Relaxed crystal structures

Mg2IrGa (P63/mmc), relaxed in r2SCAN:
{"group": "P6_3/mmc", "cell": {"a": 4.336, "c": 8.536}, "sites": [["Mg", "4f", "1/3", "2/3", 0.5823], ["Ir", "2c", "1/3", "2/3", 0.25], ["Ga", "2b", 0, 0, 0.25]]}

Mg2RuRh (I4/mmm), relaxed in r2SCAN:
{"group": "I4/mmm", "cell": {"a": 4.278, "c": 6.606}, "sites": [["Mg", "4d", 0, 0.5, 0.25], ["Ru", "2a", 0, 0, 0], ["Rh", "2b", 0, 0, 0.5]]}

Mg2IrSi (P63/mmc), relaxed in r2SCAN:
{"group": "P6_3/mmc", "cell": {"a": 4.167, "c": 8.833}, "sites": [["Mg", "4f", "1/3", "2/3", 0.5839], ["Ir", "2c", "1/3", "2/3", 0.25], ["Si", "2b", 0, 0, 0.25]]}

Mg2OsSi (P63/mmc), relaxed in r2SCAN:
{"group": "P6_3/mmc", "cell": {"a": 4.15, "c": 9.03}, "sites": [["Mg", "4f", "1/3", "2/3", 0.5815], ["Os", "2c", "1/3", "2/3", 0.25], ["Si", "2b", 0, 0, 0.25]]}

Mg2IrSi (R3m), relaxed in r2SCAN:
{"group": "R3m", "cell": {"a": 4.161, "c": 13.578}, "sites": [["Ir", "3a", 0, 0, 0], ["Si", "3a", 0, 0, 0.3461], ["Mg", "3a", 0, 0, 0.5721], ["Mg", "3a", 0, 0, 0.7868]]}

Mg2PtAl (P63/mmc), relaxed in r2SCAN:
{"group": "P6_3/mmc", "cell": {"a": 4.352, "c": 8.635}, "sites": [["Mg", "4f", "1/3", "2/3", 0.5813], ["Pt", "2c", "1/3", "2/3", 0.25], ["Al", "2b", 0, 0, 0.25]]}

Mg2RhPd (Fm-3m), relaxed in r2SCAN:
{"group": "Fm-3m", "cell": {"a": 6.226}, "sites": [["Mg", "8c", 0.25, 0.25, 0.25], ["Pd", "4a", 0, 0, 0], ["Rh", "4b", 0.5, 0.5, 0.5]]}

Mg2NiRh (Fm-3m), relaxed in r2SCAN:
{"group": "Fm-3m", "cell": {"a": 6.099}, "sites": [["Mg", "8c", 0.25, 0.25, 0.25], ["Ni", "4a", 0, 0, 0], ["Rh", "4b", 0.5, 0.5, 0.5]]}

Mg2IrGe (P63/mmc), relaxed in r2SCAN:
{"group": "P6_3/mmc", "cell": {"a": 4.27, "c": 8.745}, "sites": [["Mg", "4f", "1/3", "2/3", 0.5821], ["Ir", "2c", "1/3", "2/3", 0.25], ["Ge", "2b", 0, 0, 0.25]]}

Mg2RhSi (P63/mmc), relaxed in r2SCAN:
{"group": "P6_3/mmc", "cell": {"a": 4.166, "c": 8.872}, "sites": [["Mg", "4f", "1/3", "2/3", 0.5858], ["Rh", "2c", "1/3", "2/3", 0.25], ["Si", "2b", 0, 0, 0.25]]}
